Relaxed structures: P-31m Ta2N(11-2-1) on P-3m1 SrMg2N2(10-11)

1 cell of Ta2N(11-2-1) on 2 of SrMg2N2(10-11), with [1-21-3] along [1-210]; the film is strained by +2.5% and −2.8% in the plane and +0.3% along its normal. The learned potential PET-MAD placed the film on the substrate, for up to three pairs of terminations. DFT then relaxed up to 6 Å on each side of the interface, with the rest of the substrate held and the rest of the film rigid, and the same atoms of each slab alone.

The interface (28 Mg, 43 N, 14 Sr and 30 Ta atoms), relaxed in r2SCAN+rVV10:
115
Lattice="-7.2053 0 0 -1.8013 -7.0607 0 0 0 44.8" pbc="T T F"
Mg -5.408 -4.285 7.126
Mg -1.805 -4.285 7.126
N -7.208 -3.344 7.633
N -3.605 -3.344 7.633
Sr -5.401 -1.145 7.588
Sr -1.798 -1.145 7.588
N -5.406 -6.245 8.037
N -1.803 -6.245 8.037
Mg -7.209 -5.318 8.718
Mg -3.606 -5.318 8.718
Mg -7.206 -2.837 9.713
Mg -3.604 -2.837 9.713
N -5.405 -1.889 10.403
N -1.802 -1.889 10.403
Sr -5.404 -6.932 10.593
Sr -1.802 -6.932 10.593
N -7.205 -4.833 10.772
N -3.603 -4.833 10.772
Mg -5.405 -3.877 11.411
Mg -1.802 -3.877 11.411
Mg -5.404 -1.472 12.545
Mg -1.801 -1.472 12.545
N -7.205 -0.509 13.23
N -3.603 -0.509 13.23
Sr -7.205 -5.515 13.377
Sr -3.603 -5.515 13.377
N -5.404 -3.459 13.524
N -1.801 -3.459 13.524
Mg -7.205 -2.497 14.209
Mg -3.603 -2.497 14.209
Mg -7.205 -0.094 15.344
Mg -3.603 -0.094 15.344
N -7.205 -6.191 16.029
N -3.603 -6.191 16.029
Sr -5.404 -4.136 16.175
Sr -1.801 -4.136 16.175
N -7.205 -2.081 16.323
N -3.603 -2.081 16.323
Mg -5.404 -1.118 17.007
Mg -1.801 -1.118 17.007
Mg -7.205 -5.776 18.142
Mg -3.603 -5.776 18.142
N -5.404 -4.812 18.827
N -1.801 -4.812 18.827
Sr -7.205 -2.757 18.974
Sr -3.603 -2.757 18.974
N -5.404 -0.702 19.121
N -1.801 -0.702 19.121
Mg -5.404 -6.8 19.806
Mg -1.801 -6.8 19.806
Mg -5.395 -4.393 20.938
Mg -1.808 -4.391 20.965
N -7.167 -3.394 21.596
N -3.641 -3.457 21.655
Sr -5.4 -1.329 21.713
Sr -1.808 -1.389 21.787
N -5.409 -6.411 21.92
N -1.783 -6.399 21.919
Mg -3.608 -5.489 22.628
Mg -7.184 -5.43 22.581
Mg -7.207 -2.975 23.716
Mg -3.708 -3.064 23.756
N -1.842 -2.08 24.228
N -7.369 -4.901 24.539
Sr -8.862 -6.972 24.702
N -3.621 -5.059 24.75
N -5.392 -2.267 24.818
Sr -3.371 -0.24 24.779
Mg -5.573 -4.46 25.235
Mg -1.846 -3.951 25.181
Ta -5.235 -2.33 26.889
Ta -3.559 -4.944 27.145
N -1.978 -0.01 27.305
N -7.305 -2.324 27.352
Ta -7.607 -4.514 27.57
Ta -2.217 -2.117 27.585
Ta -7.065 -0.165 27.628
Ta -5.868 -6.86 27.747
N -3.848 -3.298 28.43
Ta -5.319 -4.474 29.53
Ta -3.601 -6.875 29.591
Ta -7.178 -2.214 29.579
N -7.471 -4.339 29.7
N -5.716 -6.634 29.772
Ta -2.398 -4.099 29.86
Ta -4.25 -1.763 29.872
Ta -7.826 -6.44 30.003
N -0.368 -0.61 30.926
Ta -5.487 -6.515 31.882
Ta -7.291 -4.142 31.86
Ta -1.891 -1.805 31.892
N -2.219 -3.932 32.025
N -4.006 -1.592 32.025
Ta -2.526 -6.054 32.239
Ta -4.347 -3.717 32.234
Ta -6.118 -1.343 32.242
N -5.845 -4.909 33.216
Ta -7.34 -6.081 34.227
Ta -1.996 -3.781 34.193
Ta -3.803 -1.416 34.196
N -2.273 -5.898 34.404
N -5.901 -1.156 34.406
Ta -4.39 -5.639 34.565
Ta -6.19 -3.29 34.561
Ta -0.819 -0.96 34.614
N -2.394 -2.208 35.511
Ta -3.953 -3.425 36.441
Ta -2.115 -5.738 36.563
Ta -5.725 -1.044 36.567
Ta -2.74 -0.56 36.738
Ta -0.91 -2.948 36.75
N -4.239 -5.534 36.878
Ta -6.391 -5.325 36.851
N -6.038 -3.174 36.882
N -7.813 -6.456 37.681

The strained slab of P-31m Ta2N(11-2-1) alone (15 N and 30 Ta atoms), relaxed in r2SCAN+rVV10:
45
Lattice="-7.2053 0 0 -1.8013 -7.0607 0 0 0 24" pbc="T T F"
N -7.325 -2.36 6.744
N -3.745 -7.037 6.754
Ta -3.36 -4.974 6.933
Ta -5.251 -2.499 6.92
Ta -6.984 -0.191 6.941
Ta -5.861 -6.853 7.154
Ta -7.673 -4.477 7.152
Ta -2.178 -2.067 7.197
N -3.747 -3.294 8.092
Ta -3.586 -6.933 9.089
Ta -5.313 -4.527 9.111
Ta -7.179 -2.225 9.085
N -5.715 -6.654 9.244
N -7.453 -4.375 9.242
Ta -7.824 -6.48 9.462
Ta -2.366 -4.092 9.478
Ta -4.171 -1.735 9.473
N -0.339 -0.616 10.435
Ta -5.448 -6.513 11.416
Ta -7.255 -4.154 11.406
Ta -1.852 -1.809 11.421
N -2.181 -3.942 11.601
N -3.981 -1.587 11.599
Ta -2.501 -6.061 11.78
Ta -4.322 -3.724 11.776
Ta -6.094 -1.35 11.784
N -5.821 -4.915 12.757
Ta -1.971 -3.788 13.734
Ta -3.779 -1.423 13.737
Ta -7.316 -6.088 13.769
N -2.249 -5.905 13.946
N -5.877 -1.163 13.947
Ta -4.366 -5.646 14.107
Ta -6.165 -3.297 14.103
Ta -0.795 -0.967 14.155
N -2.37 -2.214 15.053
Ta -3.929 -3.432 15.982
Ta -2.09 -5.745 16.105
Ta -5.7 -1.05 16.109
Ta -0.886 -2.955 16.292
Ta -2.715 -0.567 16.28
N -4.215 -5.541 16.419
Ta -6.367 -5.332 16.392
N -6.013 -3.181 16.424
N -7.788 -6.463 17.223

The interface (28 Mg, 43 N, 14 Sr and 30 Ta atoms), relaxed in r2SCAN+rVV10:
115
Lattice="-7.2053 0 0 -1.8013 -7.0607 0 0 0 43.2" pbc="T T F"
Mg -5.408 -4.285 6.536
Mg -1.805 -4.285 6.536
N -7.208 -3.344 7.043
N -3.605 -3.344 7.043
Sr -5.401 -1.145 6.998
Sr -1.798 -1.145 6.998
N -5.406 -6.245 7.447
N -1.803 -6.245 7.447
Mg -7.209 -5.318 8.127
Mg -3.606 -5.318 8.127
Mg -7.206 -2.837 9.123
Mg -3.604 -2.837 9.123
N -5.405 -1.889 9.813
N -1.802 -1.889 9.813
Sr -5.404 -6.932 10.003
Sr -1.802 -6.932 10.003
N -7.205 -4.833 10.182
N -3.603 -4.833 10.182
Mg -5.405 -3.877 10.82
Mg -1.802 -3.877 10.82
Mg -5.404 -1.472 11.955
Mg -1.801 -1.472 11.955
N -7.205 -0.509 12.639
N -3.603 -0.509 12.639
Sr -7.205 -5.515 12.787
Sr -3.603 -5.515 12.787
N -5.404 -3.459 12.933
N -1.801 -3.459 12.933
Mg -7.205 -2.497 13.618
Mg -3.603 -2.497 13.618
Mg -7.205 -0.094 14.753
Mg -3.603 -0.094 14.753
N -7.205 -6.191 15.438
N -3.603 -6.191 15.438
Sr -5.404 -4.136 15.585
Sr -1.801 -4.136 15.585
N -7.205 -2.081 15.732
N -3.603 -2.081 15.732
Mg -5.404 -1.118 16.417
Mg -1.801 -1.118 16.417
Mg -7.205 -5.776 17.552
Mg -3.603 -5.776 17.552
N -5.404 -4.812 18.237
N -1.801 -4.812 18.237
Sr -7.205 -2.757 18.384
Sr -3.603 -2.757 18.384
N -5.404 -0.702 18.531
N -1.801 -0.702 18.531
Mg -5.404 -6.8 19.216
Mg -1.801 -6.8 19.216
Mg -5.399 -4.381 20.369
Mg -1.786 -4.404 20.356
N -3.561 -3.418 20.91
N -7.25 -3.423 21.167
Sr -1.781 -1.385 21.165
Sr -5.441 -1.29 21.213
N -1.76 -6.389 21.35
N -5.413 -6.376 21.355
Mg -3.569 -5.561 21.995
Mg -7.188 -5.366 22.082
Mg -3.785 -3.15 22.884
Mg -7.099 -2.887 23.411
N -5.27 -2.073 23.631
N -3.539 -4.943 23.928
Sr -3.635 -0.209 24.208
Sr -8.933 -6.964 24.395
N -1.597 -1.882 24.542
N -7.149 -4.666 24.59
Mg -1.974 -3.955 24.718
Mg -5.121 -4.024 24.846
N -5.174 -0.447 26.223
Ta -1.733 -1.916 26.631
Ta -7.288 -4.329 26.71
N -3.266 -6.782 27.023
N -5.13 -4.432 26.962
Ta -5.356 -6.633 27.234
Ta -3.015 -4.664 27.316
Ta -4.846 -2.229 27.287
Ta -8.433 -6.994 27.465
N -1.45 -3.457 28.173
Ta -5.309 -4.568 29.238
Ta -7.159 -2.285 29.204
Ta -3.483 -6.951 29.284
N -5.009 -2.44 29.408
N -6.774 -0.138 29.51
Ta -8.253 -5.024 29.611
Ta -2.863 -2.664 29.578
Ta -4.64 -0.339 29.675
N -4.923 -6.171 30.607
Ta -3.423 -4.998 31.572
Ta -5.194 -2.623 31.564
Ta -7.011 -0.272 31.566
N -3.073 -2.869 31.749
N -8.494 -5.202 31.75
Ta -6.371 -5.45 31.936
Ta -0.936 -3.076 31.928
Ta -2.757 -0.739 31.933
N -6.645 -1.885 32.91
Ta -1.48 -5.363 33.884
Ta -3.278 -3.019 33.884
Ta -5.136 -0.703 33.888
N -6.568 -5.639 34.118
N -3.005 -0.881 34.118
Ta -4.426 -5.808 34.272
Ta -6.276 -3.5 34.257
Ta -0.884 -1.137 34.259
N -2.878 -4.582 35.228
Ta -1.302 -3.354 36.133
Ta -6.784 -5.749 36.208
Ta -3.173 -1.081 36.207
Ta -6.111 -1.487 36.398
Ta -2.496 -6.201 36.501
Ta -4.322 -3.816 36.517
N -6.404 -3.622 36.566
N -1.032 -1.22 36.557

The strained slab of P-31m Ta2N(11-2-1) alone (15 N and 30 Ta atoms), relaxed in r2SCAN+rVV10:
45
Lattice="-7.2053 0 0 -1.8013 -7.0607 0 0 0 24" pbc="T T F"
N -5.09 -0.627 6.752
N -3.273 -6.743 7.57
Ta -5.45 -6.552 7.603
N -5.087 -4.371 7.564
Ta -7.164 -4.236 7.79
Ta -1.856 -1.749 7.803
Ta -8.356 -6.947 7.882
Ta -4.761 -2.24 7.879
Ta -3.035 -4.658 7.998
N -1.476 -3.441 8.938
Ta -3.431 -6.836 9.892
Ta -5.222 -4.506 9.892
Ta -7.108 -2.201 9.909
N -4.976 -2.357 10.032
N -6.714 -0.077 10.031
Ta -4.607 -0.255 10.206
Ta -8.283 -5.007 10.283
Ta -2.874 -2.665 10.286
N -4.902 -6.134 11.227
Ta -3.405 -4.949 12.223
Ta -5.177 -2.575 12.215
Ta -6.994 -0.224 12.217
N -8.477 -5.153 12.402
N -3.055 -2.82 12.4
Ta -6.353 -5.401 12.588
Ta -0.919 -3.027 12.579
Ta -2.74 -0.69 12.584
N -6.627 -1.837 13.561
Ta -1.462 -5.314 14.536
Ta -3.261 -2.97 14.535
Ta -5.118 -0.655 14.539
N -6.551 -5.59 14.77
N -2.987 -0.832 14.769
Ta -4.408 -5.759 14.923
Ta -6.258 -3.451 14.908
Ta -0.867 -1.088 14.91
N -2.861 -4.533 15.879
Ta -1.285 -3.305 16.785
Ta -6.767 -5.7 16.859
Ta -3.155 -1.032 16.858
Ta -6.094 -1.438 17.05
Ta -2.478 -6.153 17.153
Ta -4.305 -3.767 17.169
N -6.386 -3.573 17.217
N -1.015 -1.171 17.209
